Relaxed structures from a DFT study of an adlayer of atomic H on Ir(111)

They can include metastable forms and reference structures, such as a clean host or a free molecule. Learned potentials proposed many of the starting structures, and made any amorphous part.

A slab (H16Ir96), relaxed in rev-vdW-DF2 with the first 64 atoms held:
112
Lattice="10.9144 0 0 -5.4572 9.4522 0 0 0 25" pbc="T T F"
Ir 1.364 0.788 6
Ir 4.093 0.788 6
Ir 6.822 0.788 6
Ir 9.55 0.788 6
Ir 0 3.151 6
Ir 2.729 3.151 6
Ir 5.457 3.151 6
Ir 8.186 3.151 6
Ir -1.364 5.514 6
Ir 1.364 5.514 6
Ir 4.093 5.514 6
Ir 6.822 5.514 6
Ir -2.729 7.877 6
Ir 0 7.877 6
Ir 2.729 7.877 6
Ir 5.457 7.877 6
Ir 0 0 8.228
Ir 2.729 0 8.228
Ir 5.457 0 8.228
Ir 8.186 0 8.228
Ir -1.364 2.363 8.228
Ir 1.364 2.363 8.228
Ir 4.093 2.363 8.228
Ir 6.822 2.363 8.228
Ir -2.729 4.726 8.228
Ir 0 4.726 8.228
Ir 2.729 4.726 8.228
Ir 5.457 4.726 8.228
Ir -4.093 7.089 8.228
Ir -1.364 7.089 8.228
Ir 1.364 7.089 8.228
Ir 4.093 7.089 8.228
Ir 0 1.575 10.456
Ir 2.729 1.575 10.456
Ir 5.457 1.575 10.456
Ir 8.186 1.575 10.456
Ir -1.364 3.938 10.456
Ir 1.364 3.938 10.456
Ir 4.093 3.938 10.456
Ir 6.822 3.938 10.456
Ir -2.729 6.301 10.456
Ir 0 6.301 10.456
Ir 2.729 6.301 10.456
Ir 5.457 6.301 10.456
Ir -4.093 8.665 10.456
Ir -1.364 8.665 10.456
Ir 1.364 8.665 10.456
Ir 4.093 8.665 10.456
Ir 1.364 0.788 12.684
Ir 4.093 0.788 12.684
Ir 6.822 0.788 12.684
Ir 9.55 0.788 12.684
Ir 0 3.151 12.684
Ir 2.729 3.151 12.684
Ir 5.457 3.151 12.684
Ir 8.186 3.151 12.684
Ir -1.364 5.514 12.684
Ir 1.364 5.514 12.684
Ir 4.093 5.514 12.684
Ir 6.822 5.514 12.684
Ir -2.729 7.877 12.684
Ir 0 7.877 12.684
Ir 2.729 7.877 12.684
Ir 5.457 7.877 12.684
Ir 4.1 2.347 14.921
Ir 6.827 2.348 14.92
Ir -1.359 2.352 14.919
Ir 1.371 2.35 14.92
Ir 0.003 4.718 14.893
Ir 2.731 4.719 14.898
Ir 5.458 4.72 14.898
Ir 8.189 4.715 14.892
Ir -4.083 7.079 14.911
Ir -1.355 7.08 14.924
Ir 1.366 7.081 14.919
Ir 4.099 7.076 14.918
Ir -5.45 9.442 14.902
Ir -2.718 9.446 14.903
Ir -0.003 9.442 14.91
Ir 2.728 9.445 14.894
Ir -1.363 3.944 17.095
Ir 1.369 3.939 17.091
Ir 4.103 3.934 17.093
Ir 6.836 3.94 17.097
Ir -2.722 6.266 17.117
Ir -4.077 8.644 17.073
Ir 1.381 8.661 17.091
Ir 4.1 8.661 17.093
Ir 0.012 1.509 17.183
Ir 2.734 1.51 17.187
Ir 5.474 1.514 17.176
Ir 8.201 1.512 17.182
Ir 0.007 6.234 17.181
Ir 2.741 6.237 17.18
Ir 5.487 6.243 17.195
Ir -1.394 8.644 17.168
H -0.006 3.095 18.123
H 2.708 3.101 18.121
H 5.432 3.099 18.127
H 8.168 3.109 18.131
H -0.038 7.818 18.11
H 2.718 7.806 18.132
H 5.43 7.799 18.132
H 0.031 1.154 18.741
H 5.523 1.17 18.736
H 8.228 1.161 18.741
H 0.01 5.898 18.743
H 2.774 5.873 18.736
H 5.522 5.863 18.745
H -2.709 6.234 18.717
H -1.711 8.662 18.733
H 2.71 1.226 18.756

A slab (H16Ir96), relaxed in rev-vdW-DF2 with the first 64 atoms held:
112
Lattice="10.9144 0 0 -5.4572 9.4522 0 0 0 25" pbc="T T F"
Ir 1.364 0.788 6
Ir 4.093 0.788 6
Ir 6.822 0.788 6
Ir 9.55 0.788 6
Ir 0 3.151 6
Ir 2.729 3.151 6
Ir 5.457 3.151 6
Ir 8.186 3.151 6
Ir -1.364 5.514 6
Ir 1.364 5.514 6
Ir 4.093 5.514 6
Ir 6.822 5.514 6
Ir -2.729 7.877 6
Ir 0 7.877 6
Ir 2.729 7.877 6
Ir 5.457 7.877 6
Ir 0 0 8.228
Ir 2.729 0 8.228
Ir 5.457 0 8.228
Ir 8.186 0 8.228
Ir -1.364 2.363 8.228
Ir 1.364 2.363 8.228
Ir 4.093 2.363 8.228
Ir 6.822 2.363 8.228
Ir -2.729 4.726 8.228
Ir 0 4.726 8.228
Ir 2.729 4.726 8.228
Ir 5.457 4.726 8.228
Ir -4.093 7.089 8.228
Ir -1.364 7.089 8.228
Ir 1.364 7.089 8.228
Ir 4.093 7.089 8.228
Ir 0 1.575 10.456
Ir 2.729 1.575 10.456
Ir 5.457 1.575 10.456
Ir 8.186 1.575 10.456
Ir -1.364 3.938 10.456
Ir 1.364 3.938 10.456
Ir 4.093 3.938 10.456
Ir 6.822 3.938 10.456
Ir -2.729 6.301 10.456
Ir 0 6.301 10.456
Ir 2.729 6.301 10.456
Ir 5.457 6.301 10.456
Ir -4.093 8.665 10.456
Ir -1.364 8.665 10.456
Ir 1.364 8.665 10.456
Ir 4.093 8.665 10.456
Ir 1.364 0.788 12.684
Ir 4.093 0.788 12.684
Ir 6.822 0.788 12.684
Ir 9.55 0.788 12.684
Ir 0 3.151 12.684
Ir 2.729 3.151 12.684
Ir 5.457 3.151 12.684
Ir 8.186 3.151 12.684
Ir -1.364 5.514 12.684
Ir 1.364 5.514 12.684
Ir 4.093 5.514 12.684
Ir 6.822 5.514 12.684
Ir -2.729 7.877 12.684
Ir 0 7.877 12.684
Ir 2.729 7.877 12.684
Ir 5.457 7.877 12.684
Ir 1.374 2.346 14.922
Ir -1.351 2.354 14.905
Ir 4.097 2.35 14.919
Ir 6.823 2.356 14.903
Ir -2.725 4.726 14.891
Ir 0.005 4.723 14.896
Ir 2.731 4.722 14.895
Ir 5.459 4.722 14.891
Ir -4.083 7.081 14.934
Ir -1.362 7.083 14.916
Ir 1.369 7.075 14.913
Ir 4.108 7.078 14.914
Ir -5.44 9.44 14.913
Ir -2.733 9.443 14.913
Ir -0.005 9.444 14.893
Ir 2.733 9.436 14.879
Ir 8.197 1.517 17.071
Ir -1.354 3.932 17.091
Ir 1.377 3.938 17.091
Ir 4.107 3.943 17.094
Ir 6.835 3.922 17.091
Ir -1.337 8.662 17.091
Ir 1.383 8.677 17.098
Ir 4.075 8.681 17.095
Ir -0.012 1.524 17.202
Ir 2.757 1.525 17.178
Ir 5.49 1.514 17.201
Ir -2.702 6.228 17.175
Ir 0.017 6.241 17.18
Ir 2.747 6.242 17.183
Ir 5.467 6.232 17.163
Ir -4.084 8.687 17.236
H -0.006 3.11 18.131
H 2.718 3.117 18.122
H 5.432 3.083 18.136
H 8.183 3.135 18.123
H -2.762 7.764 18.128
H 0.005 7.817 18.128
H 2.702 7.834 18.136
H 5.438 7.782 18.11
H 2.862 1.242 18.747
H -2.704 5.895 18.739
H 0.05 5.887 18.738
H 2.778 5.896 18.742
H 5.527 5.896 18.726
H -0.084 1.241 18.77
H 5.537 1.151 18.756
H -4.08 8.973 18.802

A slab (H16Ir96), relaxed in rev-vdW-DF2 with the first 64 atoms held:
112
Lattice="10.9144 0 0 -5.4572 9.4522 0 0 0 25" pbc="T T F"
Ir 1.364 0.788 6
Ir 4.093 0.788 6
Ir 6.822 0.788 6
Ir 9.55 0.788 6
Ir 0 3.151 6
Ir 2.729 3.151 6
Ir 5.457 3.151 6
Ir 8.186 3.151 6
Ir -1.364 5.514 6
Ir 1.364 5.514 6
Ir 4.093 5.514 6
Ir 6.822 5.514 6
Ir -2.729 7.877 6
Ir 0 7.877 6
Ir 2.729 7.877 6
Ir 5.457 7.877 6
Ir 0 0 8.228
Ir 2.729 0 8.228
Ir 5.457 0 8.228
Ir 8.186 0 8.228
Ir -1.364 2.363 8.228
Ir 1.364 2.363 8.228
Ir 4.093 2.363 8.228
Ir 6.822 2.363 8.228
Ir -2.729 4.726 8.228
Ir 0 4.726 8.228
Ir 2.729 4.726 8.228
Ir 5.457 4.726 8.228
Ir -4.093 7.089 8.228
Ir -1.364 7.089 8.228
Ir 1.364 7.089 8.228
Ir 4.093 7.089 8.228
Ir 0 1.575 10.456
Ir 2.729 1.575 10.456
Ir 5.457 1.575 10.456
Ir 8.186 1.575 10.456
Ir -1.364 3.938 10.456
Ir 1.364 3.938 10.456
Ir 4.093 3.938 10.456
Ir 6.822 3.938 10.456
Ir -2.729 6.301 10.456
Ir 0 6.301 10.456
Ir 2.729 6.301 10.456
Ir 5.457 6.301 10.456
Ir -4.093 8.664 10.456
Ir -1.364 8.664 10.456
Ir 1.364 8.664 10.456
Ir 4.093 8.664 10.456
Ir 1.364 0.788 12.684
Ir 4.093 0.788 12.684
Ir 6.822 0.788 12.684
Ir 9.55 0.788 12.684
Ir 0 3.151 12.684
Ir 2.729 3.151 12.684
Ir 5.457 3.151 12.684
Ir 8.186 3.151 12.684
Ir -1.364 5.514 12.684
Ir 1.364 5.514 12.684
Ir 4.093 5.514 12.684
Ir 6.822 5.514 12.684
Ir -2.729 7.877 12.684
Ir 0 7.877 12.684
Ir 2.729 7.877 12.684
Ir 5.457 7.877 12.684
Ir -1.347 2.354 14.928
Ir 1.382 2.354 14.928
Ir 4.111 2.354 14.928
Ir 6.839 2.354 14.928
Ir -2.711 4.717 14.928
Ir 0.018 4.717 14.928
Ir 2.746 4.717 14.928
Ir 5.475 4.717 14.928
Ir -4.075 7.08 14.928
Ir -1.347 7.08 14.928
Ir 1.382 7.08 14.928
Ir 4.111 7.08 14.928
Ir -5.439 9.443 14.928
Ir -2.711 9.443 14.928
Ir 0.018 9.443 14.928
Ir 2.746 9.443 14.928
Ir 0.024 1.563 17.119
Ir 2.753 1.563 17.119
Ir 5.481 1.563 17.119
Ir 8.21 1.564 17.119
Ir -1.34 3.927 17.119
Ir 1.388 3.926 17.119
Ir 4.117 3.926 17.119
Ir 6.846 3.926 17.119
Ir -2.705 6.29 17.119
Ir 0.024 6.29 17.119
Ir 2.753 6.29 17.119
Ir 5.481 6.29 17.119
Ir -4.069 8.653 17.119
Ir -1.341 8.653 17.119
Ir 1.388 8.653 17.119
Ir 4.117 8.653 17.119
H 0.065 1.542 18.718
H 2.794 1.542 18.718
H 5.523 1.542 18.718
H 8.252 1.544 18.718
H -1.298 3.908 18.718
H 1.429 3.905 18.718
H 4.158 3.905 18.718
H 6.887 3.905 18.718
H -2.664 6.268 18.718
H 0.066 6.27 18.718
H 2.794 6.268 18.718
H 5.522 6.268 18.718
H -4.028 8.631 18.718
H -1.3 8.632 18.718
H 1.43 8.632 18.718
H 4.157 8.632 18.718

A slab (H18Ir96), relaxed in rev-vdW-DF2 with the first 64 atoms held:
114
Lattice="10.9144 0 0 -5.4572 9.4522 0 0 0 25" pbc="T T F"
Ir 1.364 0.788 6
Ir 4.093 0.788 6
Ir 6.822 0.788 6
Ir 9.55 0.788 6
Ir 0 3.151 6
Ir 2.729 3.151 6
Ir 5.457 3.151 6
Ir 8.186 3.151 6
Ir -1.364 5.514 6
Ir 1.364 5.514 6
Ir 4.093 5.514 6
Ir 6.822 5.514 6
Ir -2.729 7.877 6
Ir 0 7.877 6
Ir 2.729 7.877 6
Ir 5.457 7.877 6
Ir 0 0 8.228
Ir 2.729 0 8.228
Ir 5.457 0 8.228
Ir 8.186 0 8.228
Ir -1.364 2.363 8.228
Ir 1.364 2.363 8.228
Ir 4.093 2.363 8.228
Ir 6.822 2.363 8.228
Ir -2.729 4.726 8.228
Ir 0 4.726 8.228
Ir 2.729 4.726 8.228
Ir 5.457 4.726 8.228
Ir -4.093 7.089 8.228
Ir -1.364 7.089 8.228
Ir 1.364 7.089 8.228
Ir 4.093 7.089 8.228
Ir 0 1.575 10.456
Ir 2.729 1.575 10.456
Ir 5.457 1.575 10.456
Ir 8.186 1.575 10.456
Ir -1.364 3.938 10.456
Ir 1.364 3.938 10.456
Ir 4.093 3.938 10.456
Ir 6.822 3.938 10.456
Ir -2.729 6.301 10.456
Ir 0 6.301 10.456
Ir 2.729 6.301 10.456
Ir 5.457 6.301 10.456
Ir -4.093 8.665 10.456
Ir -1.364 8.665 10.456
Ir 1.364 8.665 10.456
Ir 4.093 8.665 10.456
Ir 1.364 0.788 12.684
Ir 4.093 0.788 12.684
Ir 6.822 0.788 12.684
Ir 9.55 0.788 12.684
Ir 0 3.151 12.684
Ir 2.729 3.151 12.684
Ir 5.457 3.151 12.684
Ir 8.186 3.151 12.684
Ir -1.364 5.514 12.684
Ir 1.364 5.514 12.684
Ir 4.093 5.514 12.684
Ir 6.822 5.514 12.684
Ir -2.729 7.877 12.684
Ir 0 7.877 12.684
Ir 2.729 7.877 12.684
Ir 5.457 7.877 12.684
Ir 1.37 2.35 14.914
Ir 4.106 2.357 14.912
Ir 6.832 2.353 14.928
Ir 9.552 2.351 14.916
Ir 0.002 4.721 14.889
Ir 2.734 4.72 14.884
Ir 5.469 4.717 14.904
Ir 8.181 4.718 14.909
Ir -1.358 7.076 14.914
Ir 1.378 7.084 14.912
Ir 4.103 7.08 14.928
Ir 6.823 7.077 14.916
Ir -2.727 9.447 14.889
Ir 0.005 9.446 14.884
Ir 2.74 9.443 14.904
Ir 5.452 9.444 14.909
Ir -1.336 3.939 17.084
Ir 1.378 3.945 17.088
Ir 4.088 3.937 17.085
Ir -4.065 8.665 17.084
Ir -1.35 8.671 17.088
Ir 1.359 8.663 17.085
Ir 0.027 1.527 17.177
Ir 2.749 1.517 17.183
Ir 5.465 1.508 17.162
Ir 8.197 1.519 17.166
Ir 6.832 3.967 17.235
Ir 0.021 6.243 17.183
Ir 2.736 6.234 17.162
Ir 5.469 6.245 17.166
Ir -2.701 6.253 17.177
Ir 4.103 8.693 17.235
H 0.003 3.114 18.123
H 2.695 3.085 18.131
H 5.447 3.055 18.114
H 8.167 3.068 18.117
H -2.725 7.84 18.123
H -0.034 7.811 18.131
H 2.719 7.781 18.114
H 5.438 7.794 18.117
H 0.134 1.245 18.745
H 2.787 1.16 18.74
H 5.521 1.169 18.725
H 8.12 1.261 18.74
H 0.059 5.886 18.74
H 2.793 5.895 18.725
H -2.594 5.971 18.745
H 5.391 5.987 18.74
H 6.828 4.252 18.802
H 4.1 8.978 18.802

A slab (H18Ir96), relaxed in rev-vdW-DF2 with the first 64 atoms held:
114
Lattice="10.9144 0 0 -5.4572 9.4522 0 0 0 25" pbc="T T F"
Ir 1.364 0.788 6
Ir 4.093 0.788 6
Ir 6.822 0.788 6
Ir 9.55 0.788 6
Ir 0 3.151 6
Ir 2.729 3.151 6
Ir 5.457 3.151 6
Ir 8.186 3.151 6
Ir -1.364 5.514 6
Ir 1.364 5.514 6
Ir 4.093 5.514 6
Ir 6.822 5.514 6
Ir -2.729 7.877 6
Ir 0 7.877 6
Ir 2.729 7.877 6
Ir 5.457 7.877 6
Ir 0 0 8.228
Ir 2.729 0 8.228
Ir 5.457 0 8.228
Ir 8.186 0 8.228
Ir -1.364 2.363 8.228
Ir 1.364 2.363 8.228
Ir 4.093 2.363 8.228
Ir 6.822 2.363 8.228
Ir -2.729 4.726 8.228
Ir 0 4.726 8.228
Ir 2.729 4.726 8.228
Ir 5.457 4.726 8.228
Ir -4.093 7.089 8.228
Ir -1.364 7.089 8.228
Ir 1.364 7.089 8.228
Ir 4.093 7.089 8.228
Ir 0 1.575 10.456
Ir 2.729 1.575 10.456
Ir 5.457 1.575 10.456
Ir 8.186 1.575 10.456
Ir -1.364 3.938 10.456
Ir 1.364 3.938 10.456
Ir 4.093 3.938 10.456
Ir 6.822 3.938 10.456
Ir -2.729 6.301 10.456
Ir 0 6.301 10.456
Ir 2.729 6.301 10.456
Ir 5.457 6.301 10.456
Ir -4.093 8.665 10.456
Ir -1.364 8.665 10.456
Ir 1.364 8.665 10.456
Ir 4.093 8.665 10.456
Ir 1.364 0.788 12.684
Ir 4.093 0.788 12.684
Ir 6.822 0.788 12.684
Ir 9.55 0.788 12.684
Ir 0 3.151 12.684
Ir 2.729 3.151 12.684
Ir 5.457 3.151 12.684
Ir 8.186 3.151 12.684
Ir -1.364 5.514 12.684
Ir 1.364 5.514 12.684
Ir 4.093 5.514 12.684
Ir 6.822 5.514 12.684
Ir -2.729 7.877 12.684
Ir 0 7.877 12.684
Ir 2.729 7.877 12.684
Ir 5.457 7.877 12.684
Ir -1.347 2.347 14.927
Ir 6.833 2.346 14.917
Ir 1.373 2.356 14.921
Ir 4.095 2.351 14.916
Ir -2.707 4.728 14.903
Ir 0.007 4.718 14.923
Ir 2.727 4.717 14.901
Ir 5.468 4.721 14.903
Ir -4.077 7.088 14.917
Ir -1.353 7.086 14.918
Ir 1.374 7.088 14.922
Ir 4.098 7.092 14.921
Ir -5.448 9.449 14.926
Ir -2.721 9.443 14.925
Ir 0.012 9.443 14.926
Ir 2.74 9.445 14.919
Ir -1.367 3.927 17.11
Ir 6.847 3.944 17.066
Ir 4.103 3.951 17.071
Ir 2.758 6.273 17.109
Ir 5.47 6.282 17.122
Ir 1.352 8.628 17.148
Ir -4.084 8.651 17.112
Ir -1.357 8.687 17.149
Ir -0.02 1.549 17.16
Ir 2.779 1.548 17.163
Ir 5.473 1.551 17.187
Ir 8.2 1.616 17.159
Ir 1.39 3.965 17.155
Ir -2.764 6.259 17.16
Ir 0.059 6.261 17.16
Ir 4.152 8.624 17.164
H 1.384 2.325 18.068
H 5.438 3.136 18.119
H -1.352 7.035 18.055
H 2.762 9.439 18.061
H 5.575 1.243 18.747
H -0.21 1.42 18.741
H 2.995 1.49 18.745
H 8.165 1.864 18.737
H -1.325 3.941 18.71
H 1.467 4.146 18.741
H -2.957 6.093 18.738
H 0.247 6.147 18.74
H 5.476 6.216 18.719
H 2.832 6.263 18.707
H 1.196 8.457 18.729
H 4.361 8.478 18.74
H -4.036 8.638 18.712
H -1.38 8.841 18.739

A slab (H18Ir96), relaxed in rev-vdW-DF2 with the first 64 atoms held:
114
Lattice="10.9144 0 0 -5.4572 9.4522 0 0 0 25" pbc="T T F"
Ir 1.364 0.788 6
Ir 4.093 0.788 6
Ir 6.822 0.788 6
Ir 9.55 0.788 6
Ir 0 3.151 6
Ir 2.729 3.151 6
Ir 5.457 3.151 6
Ir 8.186 3.151 6
Ir -1.364 5.514 6
Ir 1.364 5.514 6
Ir 4.093 5.514 6
Ir 6.822 5.514 6
Ir -2.729 7.877 6
Ir 0 7.877 6
Ir 2.729 7.877 6
Ir 5.457 7.877 6
Ir 0 0 8.228
Ir 2.729 0 8.228
Ir 5.457 0 8.228
Ir 8.186 0 8.228
Ir -1.364 2.363 8.228
Ir 1.364 2.363 8.228
Ir 4.093 2.363 8.228
Ir 6.822 2.363 8.228
Ir -2.729 4.726 8.228
Ir 0 4.726 8.228
Ir 2.729 4.726 8.228
Ir 5.457 4.726 8.228
Ir -4.093 7.089 8.228
Ir -1.364 7.089 8.228
Ir 1.364 7.089 8.228
Ir 4.093 7.089 8.228
Ir 0 1.575 10.456
Ir 2.729 1.575 10.456
Ir 5.457 1.575 10.456
Ir 8.186 1.575 10.456
Ir -1.364 3.938 10.456
Ir 1.364 3.938 10.456
Ir 4.093 3.938 10.456
Ir 6.822 3.938 10.456
Ir -2.729 6.301 10.456
Ir 0 6.301 10.456
Ir 2.729 6.301 10.456
Ir 5.457 6.301 10.456
Ir -4.093 8.665 10.456
Ir -1.364 8.665 10.456
Ir 1.364 8.665 10.456
Ir 4.093 8.665 10.456
Ir 1.364 0.788 12.684
Ir 4.093 0.788 12.684
Ir 6.822 0.788 12.684
Ir 9.55 0.788 12.684
Ir 0 3.151 12.684
Ir 2.729 3.151 12.684
Ir 5.457 3.151 12.684
Ir 8.186 3.151 12.684
Ir -1.364 5.514 12.684
Ir 1.364 5.514 12.684
Ir 4.093 5.514 12.684
Ir 6.822 5.514 12.684
Ir -2.729 7.877 12.684
Ir 0 7.877 12.684
Ir 2.729 7.877 12.684
Ir 5.457 7.877 12.684
Ir 4.101 2.345 14.915
Ir -1.356 2.356 14.928
Ir 1.366 2.354 14.913
Ir 6.835 2.351 14.919
Ir -2.717 4.717 14.904
Ir -0.005 4.716 14.905
Ir 2.73 4.719 14.886
Ir 5.464 4.721 14.891
Ir -4.082 7.08 14.913
Ir -1.351 7.08 14.924
Ir 1.367 7.085 14.922
Ir 4.093 7.082 14.912
Ir -5.455 9.446 14.88
Ir -2.715 9.445 14.906
Ir 0.004 9.446 14.916
Ir 2.725 9.444 14.902
Ir 1.385 3.947 17.081
Ir 4.099 3.943 17.08
Ir 6.821 3.943 17.086
Ir 0.024 6.276 17.108
Ir -4.098 8.671 17.078
Ir 4.114 8.665 17.081
Ir 0.025 1.508 17.165
Ir 2.738 1.522 17.183
Ir 5.474 1.528 17.183
Ir 8.204 1.517 17.155
Ir -1.344 3.973 17.246
Ir 2.739 6.239 17.175
Ir 5.468 6.243 17.177
Ir -2.722 6.253 17.169
Ir -1.332 8.651 17.161
Ir 1.359 8.66 17.171
H -0.039 3.042 18.128
H 2.743 3.098 18.124
H 5.442 3.115 18.119
H 8.176 3.076 18.118
H -2.733 7.848 18.092
H 2.706 7.812 18.105
H 5.442 7.805 18.129
H 0.031 1.173 18.729
H 2.732 1.19 18.744
H 8.306 1.198 18.718
H 2.743 5.908 18.739
H 5.493 5.875 18.732
H -2.758 6.008 18.746
H 0.069 6.302 18.708
H -1.108 8.678 18.74
H 5.499 1.291 18.759
H -1.311 4.31 18.8
H 1.158 8.73 18.75

A slab (H18Ir96), relaxed in rev-vdW-DF2 with the first 64 atoms held:
114
Lattice="10.9144 0 0 -5.4572 9.4522 0 0 0 25" pbc="T T F"
Ir 1.364 0.788 6
Ir 4.093 0.788 6
Ir 6.822 0.788 6
Ir 9.55 0.788 6
Ir 0 3.151 6
Ir 2.729 3.151 6
Ir 5.457 3.151 6
Ir 8.186 3.151 6
Ir -1.364 5.514 6
Ir 1.364 5.514 6
Ir 4.093 5.514 6
Ir 6.822 5.514 6
Ir -2.729 7.877 6
Ir 0 7.877 6
Ir 2.729 7.877 6
Ir 5.457 7.877 6
Ir 0 0 8.228
Ir 2.729 0 8.228
Ir 5.457 0 8.228
Ir 8.186 0 8.228
Ir -1.364 2.363 8.228
Ir 1.364 2.363 8.228
Ir 4.093 2.363 8.228
Ir 6.822 2.363 8.228
Ir -2.729 4.726 8.228
Ir 0 4.726 8.228
Ir 2.729 4.726 8.228
Ir 5.457 4.726 8.228
Ir -4.093 7.089 8.228
Ir -1.364 7.089 8.228
Ir 1.364 7.089 8.228
Ir 4.093 7.089 8.228
Ir 0 1.575 10.456
Ir 2.729 1.575 10.456
Ir 5.457 1.575 10.456
Ir 8.186 1.575 10.456
Ir -1.364 3.938 10.456
Ir 1.364 3.938 10.456
Ir 4.093 3.938 10.456
Ir 6.822 3.938 10.456
Ir -2.729 6.301 10.456
Ir 0 6.301 10.456
Ir 2.729 6.301 10.456
Ir 5.457 6.301 10.456
Ir -4.093 8.665 10.456
Ir -1.364 8.665 10.456
Ir 1.364 8.665 10.456
Ir 4.093 8.665 10.456
Ir 1.364 0.788 12.684
Ir 4.093 0.788 12.684
Ir 6.822 0.788 12.684
Ir 9.55 0.788 12.684
Ir 0 3.151 12.684
Ir 2.729 3.151 12.684
Ir 5.457 3.151 12.684
Ir 8.186 3.151 12.684
Ir -1.364 5.514 12.684
Ir 1.364 5.514 12.684
Ir 4.093 5.514 12.684
Ir 6.822 5.514 12.684
Ir -2.729 7.877 12.684
Ir 0 7.877 12.684
Ir 2.729 7.877 12.684
Ir 5.457 7.877 12.684
Ir 0.008 0 14.925
Ir -1.35 2.356 14.921
Ir 1.359 2.355 14.925
Ir 4.095 2.357 14.907
Ir 6.837 2.36 14.903
Ir -2.708 4.729 14.905
Ir 0.006 4.72 14.925
Ir 2.727 4.735 14.897
Ir 5.462 4.733 14.895
Ir -4.08 7.095 14.929
Ir -1.354 7.087 14.915
Ir 1.368 7.088 14.925
Ir 4.096 7.093 14.935
Ir -2.728 9.442 14.914
Ir 0.008 9.429 14.905
Ir 2.746 9.442 14.921
Ir 2.757 1.581 17.12
Ir 5.478 1.563 17.072
Ir 8.175 1.581 17.107
Ir 1.405 3.933 17.105
Ir 4.095 3.941 17.066
Ir 6.841 3.941 17.067
Ir -2.745 6.268 17.146
Ir 0.039 6.262 17.149
Ir -1.352 8.72 17.15
Ir 0.046 1.559 17.201
Ir -1.372 3.954 17.195
Ir 5.481 6.25 17.165
Ir 2.766 6.26 17.186
Ir -4.051 8.685 17.151
Ir 1.372 8.71 17.191
Ir 4.087 8.7 17.156
H -1.329 7.11 18.05
H 5.445 3.125 18.116
H 5.442 7.85 18.084
H 2.034 7.467 18.242
H -0.674 2.751 18.264
H 2.814 1.647 18.717
H 8.149 1.633 18.707
H 1.489 3.916 18.704
H 2.999 5.958 18.737
H 5.503 5.95 18.735
H 0.216 6.105 18.729
H -2.951 6.184 18.729
H -3.803 8.76 18.727
H 3.93 8.89 18.735
H -1.311 8.965 18.729
H 1.183 9.031 18.745
H 0.236 1.278 18.759
H -1.575 4.217 18.757

A slab (H18Ir96), relaxed in rev-vdW-DF2 with the first 64 atoms held:
114
Lattice="10.9144 0 0 -5.4572 9.4522 0 0 0 25" pbc="T T F"
Ir 1.364 0.788 6
Ir 4.093 0.788 6
Ir 6.822 0.788 6
Ir 9.55 0.788 6
Ir 0 3.151 6
Ir 2.729 3.151 6
Ir 5.457 3.151 6
Ir 8.186 3.151 6
Ir -1.364 5.514 6
Ir 1.364 5.514 6
Ir 4.093 5.514 6
Ir 6.822 5.514 6
Ir -2.729 7.877 6
Ir 0 7.877 6
Ir 2.729 7.877 6
Ir 5.457 7.877 6
Ir 0 0 8.228
Ir 2.729 0 8.228
Ir 5.457 0 8.228
Ir 8.186 0 8.228
Ir -1.364 2.363 8.228
Ir 1.364 2.363 8.228
Ir 4.093 2.363 8.228
Ir 6.822 2.363 8.228
Ir -2.729 4.726 8.228
Ir 0 4.726 8.228
Ir 2.729 4.726 8.228
Ir 5.457 4.726 8.228
Ir -4.093 7.089 8.228
Ir -1.364 7.089 8.228
Ir 1.364 7.089 8.228
Ir 4.093 7.089 8.228
Ir 0 1.575 10.456
Ir 2.729 1.575 10.456
Ir 5.457 1.575 10.456
Ir 8.186 1.575 10.456
Ir -1.364 3.938 10.456
Ir 1.364 3.938 10.456
Ir 4.093 3.938 10.456
Ir 6.822 3.938 10.456
Ir -2.729 6.301 10.456
Ir 0 6.301 10.456
Ir 2.729 6.301 10.456
Ir 5.457 6.301 10.456
Ir -4.093 8.664 10.456
Ir -1.364 8.664 10.456
Ir 1.364 8.664 10.456
Ir 4.093 8.664 10.456
Ir 1.364 0.788 12.684
Ir 4.093 0.788 12.684
Ir 6.822 0.788 12.684
Ir 9.55 0.788 12.684
Ir 0 3.151 12.684
Ir 2.729 3.151 12.684
Ir 5.457 3.151 12.684
Ir 8.186 3.151 12.684
Ir -1.364 5.514 12.684
Ir 1.364 5.514 12.684
Ir 4.093 5.514 12.684
Ir 6.822 5.514 12.684
Ir -2.729 7.877 12.684
Ir 0 7.877 12.684
Ir 2.729 7.877 12.684
Ir 5.457 7.877 12.684
Ir -1.351 2.354 14.933
Ir 1.375 2.354 14.923
Ir 4.107 2.356 14.924
Ir 6.836 2.358 14.932
Ir -2.717 4.717 14.932
Ir 0.011 4.719 14.92
Ir 2.741 4.719 14.924
Ir 5.468 4.721 14.917
Ir -4.08 7.08 14.933
Ir -1.353 7.08 14.923
Ir 1.378 7.083 14.924
Ir 4.107 7.084 14.932
Ir -5.446 9.443 14.932
Ir -2.718 9.445 14.92
Ir 0.012 9.445 14.924
Ir 2.74 9.447 14.917
Ir 0.03 1.57 17.116
Ir 2.748 1.569 17.117
Ir 5.461 1.559 17.119
Ir 1.385 3.928 17.115
Ir 4.099 3.926 17.115
Ir -2.698 6.296 17.117
Ir 0.019 6.295 17.117
Ir 2.733 6.286 17.119
Ir -1.343 8.654 17.115
Ir 1.371 8.653 17.115
Ir 8.199 1.532 17.159
Ir -1.308 3.946 17.161
Ir 6.798 3.946 17.161
Ir 5.47 6.258 17.159
Ir -4.036 8.672 17.16
Ir 4.07 8.672 17.161
H 8.175 3.156 18.081
H 5.446 7.882 18.081
H 8.206 1.311 18.741
H 0.047 1.544 18.717
H 5.496 1.546 18.719
H 2.786 1.576 18.715
H 1.44 3.905 18.713
H 4.074 3.879 18.713
H -1.068 4.04 18.737
H 6.595 4.028 18.742
H 5.477 6.037 18.74
H -2.682 6.27 18.717
H 0.058 6.302 18.716
H 2.767 6.271 18.718
H -1.289 8.631 18.713
H 1.346 8.605 18.713
H -3.798 8.767 18.737
H 3.867 8.755 18.742
